Relaxed structures: amorphous Ti50Zr50

A learned potential made each cell by melting and quenching, and DFT then relaxed it at 0 K.

A cell of the glass, with its volume free (Ti50Zr50), relaxed in r2SCAN:
100
Lattice="12.6699 0 0 0 12.6699 0 0 0 12.6699" pbc="T T T"
Ti 4.52 3.253 0.243
Zr 5.83 7.022 0.187
Zr 1.173 8.711 0.283
Ti 7.597 9.147 0.285
Zr 8.052 12.065 0.282
Ti 4.432 0.316 0.438
Zr 2.842 6.134 0.562
Ti 9.058 1.965 1.116
Zr 10.372 4.764 1.121
Zr 4.297 9.647 1.142
Zr 0.768 3.757 1.191
Ti 2.147 11.402 1.469
Ti 0.138 0.74 1.815
Ti 12.322 10.633 1.883
Ti 8.245 6.896 2.107
Zr 11.377 7.568 2.135
Zr 6.12 2.17 2.175
Ti 5.981 5.088 2.189
Ti 10.105 12.228 2.483
Ti 9.108 9.576 2.568
Zr 3.044 1.126 2.764
Ti 6.468 8.822 2.824
Zr 6.589 11.736 2.835
Ti 10.867 2.438 2.936
Zr 3.372 4.007 2.869
Zr 1.13 5.848 3.131
Zr 4.185 7.181 3.132
Zr 1.765 9.018 3.298
Zr 8.388 4.191 3.424
Zr 4.042 10.916 3.958
Ti 1.073 12.121 4.036
Zr 8.401 1.257 4.149
Zr 0.644 2.746 4.24
Zr 11.081 5.298 4.331
Zr 11.414 9.78 4.49
Ti 5.704 3.789 4.721
Ti 11.163 0.267 4.778
Ti 5.092 1.151 4.83
Ti 8.882 11.13 4.786
Ti 6.352 6.513 4.972
Zr 9.14 7.692 4.977
Ti 0.461 7.271 5.289
Zr 3.277 5.572 5.536
Ti 6.794 9.326 5.484
Ti 10.587 2.903 5.742
Ti 2.955 2.802 5.935
Zr 3.978 8.586 5.89
Zr 6.306 12.033 6.117
Ti 8.386 4.849 6.225
Zr 1.218 10.012 6.231
Zr 3.002 12.379 6.481
Ti 7.295 2.271 6.651
Zr 0.422 4.586 6.725
Zr 0.264 1.365 6.927
Ti 11.51 11.36 7.113
Ti 10.368 5.885 7.258
Zr 11.466 8.478 7.323
Zr 9.523 0.516 7.429
Zr 5.628 4.592 7.39
Ti 7.692 7.465 7.414
Zr 8.797 10.175 7.456
Ti 4.786 1.766 7.627
Zr 1.901 7.186 7.777
Zr 9.871 3.286 8.414
Zr 4.902 7.228 8.411
Zr 5.882 10.124 8.394
Ti 2.917 4.206 8.535
Ti 3.03 9.822 8.593
Ti 1.058 11.678 8.825
Ti 2.104 1.636 9.009
Zr 7.064 0.168 9.239
Ti 4.116 12.312 9.314
Zr 7.94 5.577 9.398
Ti 11.936 6.382 9.376
Ti 6.879 2.966 9.493
Zr 11.87 0.975 9.733
Zr 9.764 8.211 9.692
Zr 0.14 3.865 9.81
Ti 10.616 11.218 9.838
Zr 0.395 9.001 9.95
Ti 6.941 8.083 10.35
Ti 4.265 2.122 10.439
Ti 1.953 6.37 10.469
Ti 8.28 10.488 10.516
Zr 4.887 5.064 10.644
Ti 10.235 4.639 10.9
Zr 9.185 1.729 10.953
Zr 3.863 8.462 11.012
Ti 2.529 10.989 11.201
Ti 2.383 3.811 11.332
Zr 5.652 10.982 11.396
Ti 0.139 11.259 11.77
Ti 6.484 1.507 11.886
Zr 1.761 1.097 11.958
Ti 12.356 6.125 12.071
Ti 9.462 6.911 12.2
Ti 11.734 2.47 12.33
Zr 7.557 4.399 12.413
Zr 10.609 9.592 12.493
Ti 10.803 12.57 12.542

A cell of the glass, with its volume free (Ti50Zr50), relaxed in r2SCAN:
100
Lattice="12.667 0 0 0 12.667 0 0 0 12.667" pbc="T T T"
Zr 9.718 2.414 0.317
Ti 11.298 7.567 0.449
Ti 3.12 10.101 0.359
Ti 5.15 12.211 0.378
Zr 12.184 4.489 0.755
Ti 0.867 11.547 1.008
Zr 5.936 9.5 1.096
Zr 3.552 7.185 1.17
Ti 8.856 9.024 1.33
Ti 0.918 1.809 1.431
Zr 2.655 4.079 1.377
Zr 8.681 12.108 1.352
Ti 0.93 8.735 1.516
Ti 3.208 0.413 1.93
Zr 6.357 2.025 1.931
Ti 7.684 6.606 1.888
Ti 5.466 4.827 2.046
Ti 8.554 4.066 2.23
Zr 11.488 0.047 2.6
Ti 0.821 6.27 2.796
Ti 11.203 3.103 2.915
Zr 10.503 6.279 2.864
Ti 3.788 10.541 2.925
Zr 11.037 9.466 2.994
Zr 6.257 11.908 3.111
Ti 9.097 1.573 3.644
Ti 1.184 10.599 3.572
Zr 3.854 2.664 3.666
Ti 3.281 5.552 3.718
Zr 5.454 7.486 3.668
Ti 2.72 8.267 3.805
Ti 1.107 3.543 3.863
Zr 7.954 8.878 4.005
Ti 1.421 0.652 4.099
Ti 7.109 5.154 4.231
Zr 9.138 11.568 4.498
Zr 6.609 2.314 4.855
Ti 9.527 3.825 5.07
Zr 4.054 12.578 5.059
Ti 11.966 5.072 5.165
Zr 0.15 8.052 5.154
Ti 5.379 9.968 5.179
Ti 11.909 11.085 5.229
Zr 11.49 1.681 5.426
Zr 9.361 6.594 5.489
Ti 10.224 9.26 5.953
Zr 4.845 4.741 6.071
Ti 6.699 12.296 6.124
Zr 1.923 5.668 6.217
Zr 2.388 10.165 6.158
Zr 2.482 2.505 6.312
Zr 6.746 7.267 6.745
Zr 3.951 7.897 6.801
Zr 8.604 1.689 6.98
Ti 7.702 10.01 7.007
Zr 0.73 12.601 7.002
Ti 7.338 4.335 7.266
Ti 5.565 1.834 7.375
Zr 10.092 11.726 7.42
Ti 0.091 3.56 7.621
Zr 12.124 6.523 7.726
Ti 5.123 10.663 7.769
Zr 10.023 4.519 7.851
Ti 3.461 0.205 7.99
Ti 12.168 9.572 7.985
Zr 9.254 7.801 8.359
Ti 1.63 7.942 8.59
Zr 4.998 5.933 8.835
Ti 3.624 3.082 8.903
Zr 11.159 1.418 8.963
Ti 1.932 5.165 9.087
Zr 7.257 12.298 9.126
Ti 1.318 1.489 9.217
Zr 2.589 10.572 9.203
Zr 6.555 8.812 9.546
Ti 6.144 3.326 9.671
Ti 9.869 10.182 9.811
Ti 12.508 11.697 9.765
Ti 7.936 5.613 9.921
Zr 8.734 2.711 10.055
Ti 4.787 0.909 10.28
Zr 11.302 7.572 10.337
Zr 11.613 4.282 10.383
Zr 3.633 8.063 10.718
Ti 4.974 10.79 10.919
Ti 9.53 12.649 11.031
Zr 4.098 4.878 11.349
Zr 0.848 9.506 11.339
Zr 1.601 3.244 11.352
Ti 8.829 8.068 11.481
Zr 2.359 0.041 11.601
Zr 1.185 6.346 11.668
Ti 7.722 10.761 11.711
Ti 7.171 1.061 11.948
Zr 12.072 0.905 11.959
Zr 6.197 7.108 12.014
Zr 7.013 4.131 12.343
Ti 4.393 2.248 12.609
Ti 9.513 5.501 12.599
Zr 10.814 10.414 12.552

A cell of the glass, with its volume free (Ti50Zr50), relaxed in r2SCAN:
100
Lattice="12.666 0 0 0 12.666 0 0 0 12.666" pbc="T T T"
Ti 12.245 10.955 0.103
Zr 0.163 8.021 0.203
Ti 10.083 9.002 0.45
Zr 7.035 11.594 0.724
Ti 9.889 11.893 0.709
Ti 8.065 6.571 0.756
Ti 3.897 2.95 0.943
Ti 0.382 5.087 0.989
Ti 5.141 5.68 0.964
Ti 3.157 7.594 0.964
Zr 11.619 1.754 1.177
Zr 10.005 4.339 1.587
Zr 6.213 8.516 1.739
Ti 3.416 0.137 1.78
Zr 8.64 1.435 2.027
Zr 2.034 9.92 2.011
Ti 1.496 2.595 2.238
Ti 10.98 6.852 2.189
Zr 7.054 4.077 2.315
Ti 0.682 12.436 2.31
Zr 5.851 1.127 2.726
Ti 11.847 9.476 2.661
Zr 8.848 9.607 2.838
Zr 2.77 5.331 2.914
Ti 4.958 10.861 2.915
Ti 0.792 7.266 3.019
Zr 10.69 12.067 3.416
Ti 8.448 6.85 3.489
Ti 5.617 6.371 3.603
Ti 3.734 8.355 3.678
Ti 4.734 3.525 3.805
Zr 12.529 4.557 3.834
Ti 10.662 2.397 3.859
Ti 3.086 1.544 4.269
Zr 7.686 11.863 4.287
Zr 2.341 11.376 4.6
Zr 9.553 4.926 4.765
Zr 6.35 8.938 4.802
Zr 0.297 1.25 4.907
Zr 7.799 2.189 4.973
Zr 11.164 7.602 5.02
Zr 5.185 12.401 5.437
Zr 1.442 8.574 5.511
Ti 12.184 11.007 5.502
Zr 6.412 5.038 5.752
Zr 9.362 9.971 5.786
Zr 2.465 3.735 5.889
Ti 3.706 6.479 5.923
Ti 10.196 0.451 6.12
Ti 8.336 7.161 6.38
Zr 11.296 3.308 6.59
Zr 0.701 5.759 6.642
Ti 3.985 9.629 6.6
Zr 5.183 2.559 6.756
Zr 2.363 0.918 7.041
Ti 6.589 10.438 7.234
Ti 7.573 0.322 7.266
Ti 5.873 7.617 7.409
Zr 8.455 3.843 7.463
Ti 1.55 10.62 7.466
Ti 11.499 9.454 7.617
Ti 12.309 0.033 7.929
Zr 10.639 6.405 7.866
Ti 9.802 11.56 8.279
Zr 4.792 12.378 8.282
Ti 0.825 8.042 8.452
Ti 5.494 4.952 8.588
Ti 3.479 7.725 8.571
Ti 9.963 1.499 8.692
Zr 8.517 9.096 8.72
Zr 0.499 2.823 8.804
Zr 2.79 4.918 8.921
Zr 7.915 6.285 9.428
Zr 3.866 2.29 9.581
Zr 6.904 2.275 9.594
Ti 10.253 4.112 9.573
Ti 5.704 9.362 9.593
Ti 3.228 10.438 9.684
Ti 1.901 0.203 9.835
Ti 0.306 10.522 9.947
Zr 0.301 5.701 10.231
Zr 7.258 11.819 10.158
Zr 11.121 8.346 10.258
Zr 11.919 0.599 10.814
Ti 10.139 10.924 10.897
Zr 5.26 7.033 11.05
Ti 2.306 8.298 11.006
Ti 5.11 4.098 11.351
Zr 9.158 1.411 11.58
Zr 1.694 3.245 11.572
Zr 4.513 0.164 11.654
Ti 11.481 3.477 11.689
Zr 7.993 4.247 11.696
Zr 10.267 6.188 11.713
Zr 7.776 8.923 11.677
Ti 2.925 5.567 12.025
Ti 2.195 10.977 12.046
Zr 4.717 9.926 12.478
Ti 6.433 2.038 12.615
Ti 1.615 0.822 12.662

A cell of the glass, with its volume free (Ti50Zr50), relaxed in r2SCAN:
100
Lattice="12.6658 0 0 0 12.6658 0 0 0 12.6658" pbc="T T T"
Zr 2.715 10.766 0.321
Ti 0.805 5.642 0.422
Zr 8.748 2.798 0.474
Zr 6.917 0.417 0.574
Zr 3.758 1.246 0.565
Zr 9.881 9.976 0.597
Ti 9.45 5.606 0.726
Zr 4.02 7.416 0.969
Ti 5.225 10.323 1.405
Ti 9.849 0.285 1.645
Ti 11.418 3.332 1.567
Zr 0.745 0.883 1.73
Ti 6.821 5.222 1.742
Zr 7.033 8.148 1.678
Zr 3.692 4.37 1.819
Zr 0.449 8.756 1.785
Ti 5.735 2.511 2.256
Ti 11.889 6.047 2.431
Zr 10.044 7.962 2.491
Zr 7.916 10.916 2.693
Ti 2.141 6.497 2.818
Zr 11.442 11.209 3.046
Zr 5.01 12.383 3.022
Zr 0.946 3.76 3.2
Zr 8.121 1.767 3.303
Zr 1.885 11.398 3.285
Zr 9.388 4.772 3.361
Ti 3.145 9.041 3.435
Ti 4.994 6.815 3.5
Zr 3.299 1.728 3.877
Zr 11.258 1.68 4.062
Zr 6.395 4.168 4.546
Zr 7.66 7.07 4.54
Ti 0.353 9.097 4.487
Zr 5.77 9.755 4.492
Zr 3.409 4.557 5.003
Ti 10.988 7.032 4.952
Zr 9.295 12.309 5.02
Zr 9.419 9.476 5.217
Ti 1.097 0.629 5.319
Ti 11.347 4.384 5.319
Zr 1.072 6.465 5.485
Zr 6.038 1.133 5.576
Ti 8.897 3.043 5.715
Ti 3.531 11.902 5.659
Zr 3.875 7.638 5.973
Ti 12.09 11.279 6.153
Zr 0.825 3.377 6.607
Ti 9.191 5.727 6.685
Ti 1.847 9.936 6.682
Ti 7.171 11.2 6.711
Ti 3.129 1.857 6.84
Ti 6.133 5.728 6.848
Ti 6.711 8.439 6.941
Ti 11.609 1.161 7.029
Ti 11.939 8.602 7.073
Ti 4.928 3.425 7.313
Ti 8.702 0.976 7.376
Ti 11.976 5.769 7.677
Zr 4.617 10.274 7.795
Ti 9.339 8.139 7.948
Zr 9.701 11.021 7.894
Ti 10.512 3.508 8.017
Zr 2.693 5.084 8.071
Zr 1.726 12.535 8.129
Zr 7.626 3.396 8.23
Zr 5.001 0.632 8.428
Zr 1.727 7.71 8.535
Zr 4.691 7.378 8.917
Ti 0.02 10.396 8.945
Ti 7.517 6.418 9.034
Ti 7.561 12.384 9.403
Zr 0.213 2.523 9.493
Zr 6.98 9.561 9.539
Ti 11.367 0.041 9.621
Ti 10.047 5.883 9.639
Ti 5.555 4.518 9.804
Zr 3.307 2.638 9.929
Ti 12.084 7.756 9.854
Ti 2.673 10.271 9.953
Ti 9.406 1.975 10.143
Ti 0.54 5.308 10.229
Zr 10.092 9.679 10.364
Ti 6.551 1.935 10.652
Ti 7.969 4.424 11.036
Zr 1.691 0.301 11.119
Zr 4.988 11.879 11.063
Zr 3.257 5.603 11.189
Ti 4.766 8.945 11.46
Ti 9.152 12.246 11.547
Zr 8.596 7.561 11.57
Ti 11.1 4.312 11.686
Zr 1.677 8.182 11.749
Ti 6.077 6.378 11.865
Zr 11.487 1.16 12.163
Zr 12.445 10.776 12.165
Ti 7.242 10.245 12.294
Zr 1.353 3.189 12.42
Ti 5.402 3.721 12.357
Ti 11.399 7.401 12.446
